Relaxed point defects in IrZn3 (Pm-3m)

Each is one defect in a periodic cell, named by the atoms that it adds and removes. Nearby atoms may have rearranged, and its site needn't be the most stable one. Unless it was free, the lattice is the bulk crystal's, which may come from another functional.

One Ir vacancy (Ir11Zn36), relaxed in r2SCAN:
47
Lattice="3.7882 7.5765 3.7882 3.7882 3.7882 -7.5765 -7.5765 3.7882 3.7882" pbc="T T T"
Zn 1.89 3.788 -5.678
Zn 3.791 5.715 -5.654
Zn 1.894 1.894 -3.788
Ir -0.006 3.788 -3.782
Zn -1.891 5.688 -3.79
Zn 1.863 5.68 -3.777
Ir -0.096 7.577 -3.792
Zn 5.654 9.438 -3.791
Ir 3.717 7.576 -3.717
Zn -1.894 3.788 -1.894
Zn 1.908 3.785 -1.909
Zn -3.79 5.688 -1.891
Zn -0.004 5.671 -1.878
Zn 3.788 5.682 -1.894
Zn -1.886 7.599 -1.886
Zn 1.862 7.576 -1.862
Zn -0.002 9.507 -1.889
Zn 3.777 9.472 -1.863
Zn 1.909 11.368 -1.908
Ir -3.792 7.577 -0.096
Ir -0.012 3.684 -0.012
Ir -3.782 3.788 -0.006
Zn 1.889 5.646 0.002
Zn -1.878 5.671 -0.004
Ir 0 7.576 0
Zn -1.889 9.507 -0.002
Zn 1.878 9.482 0.004
Ir 0.012 11.469 0.012
Ir 3.792 7.576 0.096
Zn -3.788 1.894 1.894
Zn -5.678 3.788 1.89
Zn -1.909 3.785 1.908
Zn 1.894 3.788 1.894
Zn 0.002 5.646 1.889
Zn -3.777 5.68 1.863
Zn -1.862 7.576 1.862
Zn 1.886 7.554 1.886
Zn 0.004 9.482 1.878
Zn 3.79 9.465 1.891
Zn -1.908 11.368 1.909
Ir -3.717 7.576 3.717
Zn -5.654 5.715 3.791
Zn -1.894 5.682 3.788
Ir 0.096 7.576 3.792
Zn -1.863 9.472 3.777
Zn 1.891 9.465 3.79
Zn -3.791 9.438 5.654
